Relaxed structures: Pm-3m LaSn3(110) on Fm-3m Au(110)

3 cells of LaSn3(110) on 8 of Au(110), with [1-11] along [001]; the film is strained by −0.7% and −0.7% in the plane and +0.9% along its normal. The learned potential PET-MAD placed the film on the substrate, for up to three pairs of terminations. DFT then relaxed up to 6 Å on each side of the interface, with the rest of the substrate held and the rest of the film rigid, and the same atoms of each slab alone.

The interface (64 Au, 12 La and 36 Sn atoms), relaxed in r2SCAN+rVV10:
112
Lattice="0 8.2232 0 -11.6294 0 0 0 0 38.4" pbc="T T F"
Au -10.17 2.052 7.398
Au -7.262 2.052 7.398
Au -4.355 2.052 7.398
Au -1.448 2.052 7.398
Au -10.17 6.164 7.398
Au -7.262 6.164 7.398
Au -4.355 6.164 7.398
Au -1.448 6.164 7.398
Au -11.625 4.108 8.656
Au -8.717 4.108 8.656
Au -5.81 4.108 8.656
Au -2.903 4.108 8.656
Au -11.625 8.22 8.656
Au -8.717 8.22 8.656
Au -5.81 8.22 8.656
Au -2.903 8.22 8.656
Au -10.172 2.054 10.24
Au -7.264 2.054 10.24
Au -4.357 2.054 10.24
Au -1.45 2.054 10.24
Au -10.172 6.166 10.24
Au -7.264 6.166 10.24
Au -4.357 6.166 10.24
Au -1.45 6.166 10.24
Au -11.628 0.001 11.655
Au -8.72 0.001 11.655
Au -5.813 0.001 11.655
Au -2.906 0.001 11.655
Au -11.628 4.112 11.655
Au -8.72 4.112 11.655
Au -5.813 4.112 11.655
Au -2.906 4.112 11.655
Au -1.433 2.031 13.141
Au -10.158 2.069 13.139
Au -7.24 2.136 13.145
Au -4.348 2.083 13.118
Au -7.282 6.133 13.094
Au -4.369 6.133 13.141
Au -1.416 6.17 13.066
Au -10.171 6.188 13.238
Au -5.768 0.042 14.531
Au -8.654 0.102 14.461
Au -11.621 4.033 14.519
Au -2.848 8.212 14.468
Au -2.891 4.079 14.595
Au -11.499 0.079 14.712
Au -8.784 4.101 14.678
Au -5.826 4.107 14.658
Au -1.307 6.154 15.807
Au -7.312 6.181 15.862
Au -4.308 2.073 16.021
Au -7.308 2.066 16.13
Au -4.416 6.106 16.068
Au -1.329 2.13 16.18
Au -10.116 2.125 16.462
Au -10.528 4.942 16.859
Au -9.511 7.556 16.89
Au -2.854 8.143 17.211
Au -5.719 0.1 17.471
Au -3.009 4.034 17.558
Au -0.033 0.461 18.123
Au -8.391 3.693 18.164
Sn -5.608 2.986 18.368
Au -1.26 6.06 18.474
Au -7.143 6.161 18.512
La -0.245 3.349 19.224
La -8.213 0.817 19.33
Sn -10.082 6.244 19.319
La -4.26 6.216 19.442
Sn -2.35 0.775 19.673
Sn -5.256 0.853 21.019
Sn -9.004 3.638 20.983
Sn -11.041 0.735 21.109
Sn -3.24 3.487 21.062
Sn -1.375 6.205 21.207
Sn -7.144 6.316 21.232
Sn -0.314 3.478 22.695
Sn -8.135 0.805 22.758
Sn -4.266 6.277 22.817
La -2.31 0.785 22.918
La -6.163 3.519 22.87
La -10.08 6.248 22.857
Sn -11.031 0.771 24.485
Sn -5.216 0.771 24.485
Sn -9.092 3.513 24.485
Sn -3.278 3.513 24.485
Sn -7.154 6.254 24.485
Sn -1.339 6.254 24.485
La -8.123 0.771 26.191
Sn -2.309 0.771 26.191
Sn -6.185 3.513 26.191
La -0.37 3.513 26.191
Sn -10.062 6.254 26.191
La -4.247 6.254 26.191
Sn -11.047 0.75 27.826
Sn -5.194 0.8 27.823
Sn -9.071 3.542 27.823
Sn -3.294 3.491 27.826
Sn -7.17 6.232 27.826
Sn -1.318 6.283 27.823
La -2.313 0.774 29.501
La -6.189 3.515 29.501
La -10.066 6.256 29.501
Sn -8.126 0.771 29.648
Sn -0.373 3.513 29.648
Sn -4.249 6.254 29.648
Sn -5.358 0.582 31.065
Sn -10.894 0.969 31.059
Sn -9.234 3.323 31.065
Sn -3.141 3.71 31.059
Sn -1.481 6.064 31.065
Sn -7.018 6.451 31.059

The strained slab of Pm-3m LaSn3(110) alone (12 La and 36 Sn atoms), relaxed in r2SCAN+rVV10:
48
Lattice="0 8.2232 0 -11.6294 0 0 0 0 25.6" pbc="T T F"
Sn -2.26 0.791 6.963
Sn -6.137 3.533 6.963
Sn -10.013 6.274 6.963
La -8.075 0.793 7.261
La -0.322 3.534 7.261
La -4.199 6.275 7.261
Sn -11.058 0.678 8.571
Sn -5.093 0.905 8.577
Sn -3.305 3.419 8.571
Sn -8.969 3.646 8.577
Sn -7.182 6.16 8.571
Sn -1.216 6.387 8.577
Sn -8.07 0.796 10.466
La -2.257 0.797 10.469
La -6.133 3.538 10.469
Sn -0.317 3.538 10.466
La -10.01 6.279 10.469
Sn -4.194 6.279 10.466
Sn -10.978 0.797 12.07
Sn -5.163 0.797 12.07
Sn -9.039 3.538 12.07
Sn -3.225 3.538 12.07
Sn -7.101 6.279 12.07
Sn -1.286 6.279 12.07
La -8.07 0.797 13.776
Sn -2.256 0.797 13.776
Sn -6.132 3.538 13.776
La -0.317 3.538 13.776
Sn -10.008 6.279 13.776
La -4.194 6.279 13.776
Sn -10.994 0.775 15.411
Sn -5.141 0.826 15.408
Sn -3.241 3.516 15.411
Sn -9.018 3.567 15.408
Sn -7.117 6.258 15.411
Sn -1.265 6.309 15.408
La -2.26 0.8 17.086
La -6.136 3.541 17.086
La -10.013 6.282 17.086
Sn -8.073 0.797 17.233
Sn -0.32 3.538 17.233
Sn -4.196 6.279 17.233
Sn -10.841 0.995 18.644
Sn -3.088 3.736 18.644
Sn -6.965 6.477 18.644
Sn -5.305 0.608 18.65
Sn -9.181 3.349 18.65
Sn -1.428 6.09 18.65

The interface (64 Au, 12 La and 36 Sn atoms), relaxed in r2SCAN+rVV10:
112
Lattice="0 8.2232 0 -11.6294 0 0 0 0 38.4" pbc="T T F"
Au -10.17 2.052 7.048
Au -7.262 2.052 7.048
Au -4.355 2.052 7.048
Au -1.448 2.052 7.048
Au -10.17 6.164 7.048
Au -7.262 6.164 7.048
Au -4.355 6.164 7.048
Au -1.448 6.164 7.048
Au -11.625 4.108 8.307
Au -8.717 4.108 8.307
Au -5.81 4.108 8.307
Au -2.903 4.108 8.307
Au -11.625 8.22 8.307
Au -8.717 8.22 8.307
Au -5.81 8.22 8.307
Au -2.903 8.22 8.307
Au -10.172 2.054 9.89
Au -7.264 2.054 9.89
Au -4.357 2.054 9.89
Au -1.45 2.054 9.89
Au -10.172 6.166 9.89
Au -7.264 6.166 9.89
Au -4.357 6.166 9.89
Au -1.45 6.166 9.89
Au -11.628 0.001 11.305
Au -8.72 0.001 11.305
Au -5.813 0.001 11.305
Au -2.906 0.001 11.305
Au -11.628 4.112 11.305
Au -8.72 4.112 11.305
Au -5.813 4.112 11.305
Au -2.906 4.112 11.305
Au -10.133 2.051 12.749
Au -1.488 2.066 12.733
Au -1.477 6.168 12.698
Au -7.254 2.044 12.815
Au -4.39 2.069 12.796
Au -10.15 6.176 12.786
Au -7.265 6.177 12.791
Au -4.366 6.174 12.798
Au -11.604 0.019 14.126
Au -11.596 4.114 14.129
Au -2.967 0.038 14.246
Au -8.694 4.125 14.244
Au -5.843 4.145 14.248
Au -2.984 4.121 14.258
Au -8.713 8.206 14.275
Au -5.815 8.188 14.271
Au -1.455 6.196 15.442
Au -10.162 2.102 15.616
Au -1.476 2.112 15.57
Au -4.462 2.051 15.748
Au -7.317 1.987 15.786
Au -10.077 6.128 15.784
Au -7.259 6.197 15.763
Au -4.343 6.205 15.843
Au -0.086 4.159 17.01
Au -11.619 8.19 16.97
Au -5.976 4 17.121
Au -3.031 3.995 17.247
Au -8.69 0.059 17.306
Au -2.884 0.337 17.262
Au -5.693 0.104 17.429
Au -8.822 4.104 17.504
Sn -1.581 6.246 18.119
Sn -10.545 2.004 18.437
Sn -6.988 6.181 18.617
Sn -1.976 2.265 19.231
Sn -4.614 4.335 19.512
La -7.23 2.115 19.605
Sn -9.311 7.617 19.945
La -11.061 4.821 20.078
La -3.698 7.554 20.078
Sn -10.148 2.042 21.568
Sn -4.465 2.111 21.631
Sn -2.409 4.79 21.568
Sn -6.542 7.587 21.555
Sn -8.226 4.807 21.683
Sn -0.649 7.56 21.676
Sn -7.312 2.089 23.147
La -1.504 2.122 23.282
Sn -11.187 4.858 23.303
La -5.367 4.872 23.302
Sn -3.448 7.597 23.318
La -9.29 7.601 23.365
Sn -10.253 2.084 24.983
Sn -4.438 2.084 24.983
Sn -8.315 4.825 24.983
Sn -2.5 4.825 24.983
Sn -6.377 7.566 24.983
Sn -0.562 7.566 24.983
La -7.33 2.112 26.596
Sn -1.53 2.088 26.64
Sn -5.406 4.83 26.64
La -11.206 4.853 26.596
Sn -9.283 7.571 26.64
La -3.453 7.594 26.596
Sn -10.296 2.024 28.204
Sn -2.543 4.765 28.204
Sn -6.42 7.506 28.204
Sn -4.589 1.871 28.465
Sn -8.466 4.612 28.465
Sn -0.713 7.353 28.465
La -1.544 2.066 29.891
La -5.421 4.807 29.891
La -9.297 7.548 29.891
Sn -7.395 2.026 30.413
Sn -11.271 4.768 30.413
Sn -3.519 7.509 30.413
Sn -4.538 1.956 31.442
Sn -8.414 4.697 31.442
Sn -0.661 7.438 31.442

The strained slab of Pm-3m LaSn3(110) alone (12 La and 36 Sn atoms), relaxed in r2SCAN+rVV10:
48
Lattice="0 8.2232 0 -11.6294 0 0 0 0 26.88" pbc="T T F"
Sn -10.35 1.912 6.986
Sn -2.597 4.654 6.985
Sn -6.473 7.395 6.984
Sn -1.553 2 7.865
Sn -5.429 4.741 7.864
Sn -9.305 7.482 7.865
La -7.364 2.114 8.492
La -11.24 4.854 8.492
La -3.488 7.596 8.492
Sn -10.353 2.027 9.998
Sn -2.6 4.768 9.997
Sn -6.477 7.509 9.997
Sn -4.489 2.095 10.199
Sn -8.365 4.836 10.199
Sn -0.612 7.577 10.198
Sn -7.357 2.151 11.719
Sn -11.234 4.893 11.719
Sn -3.48 7.634 11.719
La -1.517 2.177 11.775
La -5.393 4.918 11.774
La -9.27 7.659 11.775
Sn -10.252 2.128 13.454
Sn -4.437 2.128 13.454
Sn -8.314 4.869 13.454
Sn -2.499 4.869 13.454
Sn -6.375 7.61 13.454
Sn -0.561 7.61 13.454
Sn -1.528 2.133 15.111
La -7.329 2.156 15.067
La -11.205 4.898 15.067
Sn -5.405 4.874 15.111
Sn -9.281 7.615 15.111
La -3.452 7.639 15.067
Sn -10.295 2.068 16.675
Sn -2.542 4.809 16.675
Sn -6.419 7.55 16.675
Sn -4.588 1.915 16.936
Sn -8.465 4.656 16.936
Sn -0.712 7.397 16.936
La -1.543 2.111 18.362
La -5.42 4.852 18.362
La -9.296 7.593 18.362
Sn -7.394 2.071 18.884
Sn -11.27 4.812 18.884
Sn -3.518 7.553 18.884
Sn -4.537 2 19.913
Sn -8.413 4.741 19.913
Sn -0.66 7.482 19.913

The interface (64 Au, 12 La and 36 Sn atoms), relaxed in r2SCAN+rVV10:
112
Lattice="0 8.2232 0 -11.6294 0 0 0 0 38.4" pbc="T T F"
Au -10.17 2.052 7.332
Au -7.262 2.052 7.332
Au -4.355 2.052 7.332
Au -1.448 2.052 7.332
Au -10.17 6.164 7.332
Au -7.262 6.164 7.332
Au -4.355 6.164 7.332
Au -1.448 6.164 7.332
Au -11.625 4.108 8.591
Au -8.717 4.108 8.591
Au -5.81 4.108 8.591
Au -2.903 4.108 8.591
Au -11.625 8.22 8.591
Au -8.717 8.22 8.591
Au -5.81 8.22 8.591
Au -2.903 8.22 8.591
Au -10.172 2.054 10.175
Au -7.264 2.054 10.175
Au -4.357 2.054 10.175
Au -1.45 2.054 10.175
Au -10.172 6.166 10.175
Au -7.264 6.166 10.175
Au -4.357 6.166 10.175
Au -1.45 6.166 10.175
Au -11.628 0.001 11.589
Au -8.72 0.001 11.589
Au -5.813 0.001 11.589
Au -2.906 0.001 11.589
Au -11.628 4.112 11.589
Au -8.72 4.112 11.589
Au -5.813 4.112 11.589
Au -2.906 4.112 11.589
Au -10.15 2.071 13.04
Au -10.156 6.162 13.028
Au -4.362 6.152 13.041
Au -7.249 2.067 13.057
Au -4.365 2.081 13.105
Au -1.48 2.074 13.059
Au -7.241 6.144 13.097
Au -1.492 6.154 13.054
Au -0.011 0.024 14.399
Au -5.792 0.035 14.492
Au -2.926 0.057 14.528
Au -8.675 4.093 14.524
Au -0.007 4.096 14.462
Au -8.673 8.209 14.492
Au -5.791 4.068 14.61
Au -2.93 4.075 14.585
Au -10.111 6.143 15.84
Au -10.126 2.058 15.918
Au -1.455 6.092 15.914
Au -4.402 6.166 15.86
Au -7.206 2.041 15.992
Au -1.492 2.049 16.022
Au -7.274 6.059 16.089
Au -4.303 2.236 16.352
Au -11.579 8.203 17.193
Au -11.421 4.084 17.389
Au -5.798 8.21 17.392
Au -8.631 0.031 17.454
Au -2.901 7.975 17.502
Au -6.213 3.92 17.796
Sn -8.818 3.029 18.222
Sn -2.131 3.172 18.443
Au -3.819 5.272 18.37
Au -9.48 5.72 18.523
Sn -0.995 6.258 18.81
Sn -6.785 6.36 19.11
Sn -4.345 1.411 19.245
Sn -10.511 0.832 19.504
Sn -5.324 4.025 20.604
La -7.318 1.284 20.823
Sn -1.573 1.303 20.851
La -11.173 3.965 20.881
Sn -9.347 6.766 21.004
La -3.479 6.816 20.999
Sn -2.482 4.012 22.528
Sn -8.259 4.007 22.55
Sn -0.55 6.732 22.58
Sn -6.39 6.802 22.575
Sn -4.466 1.251 22.684
Sn -10.186 1.374 22.711
Sn -7.323 1.297 24.249
La -1.508 1.297 24.249
Sn -11.2 4.038 24.249
La -5.385 4.038 24.249
La -9.261 6.779 24.249
Sn -3.447 6.779 24.249
Sn -10.231 1.297 25.954
Sn -4.416 1.297 25.954
Sn -8.292 4.038 25.954
Sn -2.478 4.038 25.954
Sn -6.354 6.779 25.954
Sn -0.539 6.779 25.954
La -7.326 1.295 27.532
Sn -1.51 1.292 27.538
La -11.203 4.036 27.532
Sn -5.387 4.033 27.538
Sn -9.263 6.774 27.538
La -3.45 6.777 27.532
Sn -4.522 1.145 29.486
Sn -10.132 1.437 29.473
Sn -8.398 3.886 29.486
Sn -2.38 4.178 29.473
Sn -0.645 6.627 29.486
Sn -6.256 6.919 29.473
La -1.511 1.296 30.709
La -5.387 4.037 30.709
La -9.264 6.778 30.709
Sn -7.324 1.295 31.081
Sn -11.201 4.036 31.081
Sn -3.448 6.777 31.081

The strained slab of Pm-3m LaSn3(110) alone (12 La and 36 Sn atoms), relaxed in r2SCAN+rVV10:
48
Lattice="0 8.2232 0 -11.6294 0 0 0 0 25.6" pbc="T T F"
Sn -10.373 1.105 6.948
Sn -4.245 1.477 6.947
Sn -2.62 3.847 6.948
Sn -8.122 4.218 6.947
Sn -6.497 6.587 6.948
Sn -0.369 6.959 6.947
Sn -1.495 1.291 8.342
Sn -5.371 4.032 8.343
Sn -9.248 6.773 8.342
La -7.309 1.29 8.536
La -11.185 4.031 8.536
La -3.433 6.773 8.536
Sn -4.431 1.243 10.176
Sn -10.187 1.336 10.176
Sn -8.307 3.984 10.176
Sn -2.434 4.077 10.176
Sn -0.554 6.725 10.176
Sn -6.31 6.818 10.176
Sn -7.308 1.288 11.82
La -1.494 1.288 11.82
Sn -11.185 4.03 11.82
La -5.37 4.03 11.82
La -9.247 6.771 11.82
Sn -3.432 6.771 11.82
Sn -10.216 1.288 13.525
Sn -4.401 1.288 13.525
Sn -8.277 4.03 13.525
Sn -2.463 4.03 13.525
Sn -6.339 6.771 13.525
Sn -0.524 6.771 13.525
La -7.311 1.287 15.103
Sn -1.495 1.284 15.11
La -11.188 4.028 15.103
Sn -5.372 4.025 15.11
Sn -9.248 6.766 15.11
La -3.435 6.769 15.103
Sn -10.117 1.429 17.044
Sn -2.365 4.17 17.044
Sn -6.241 6.911 17.044
Sn -4.507 1.137 17.058
Sn -8.383 3.878 17.058
Sn -0.63 6.619 17.058
La -1.496 1.287 18.28
La -5.372 4.029 18.28
La -9.249 6.77 18.28
Sn -7.309 1.287 18.653
Sn -11.186 4.028 18.653
Sn -3.433 6.769 18.653
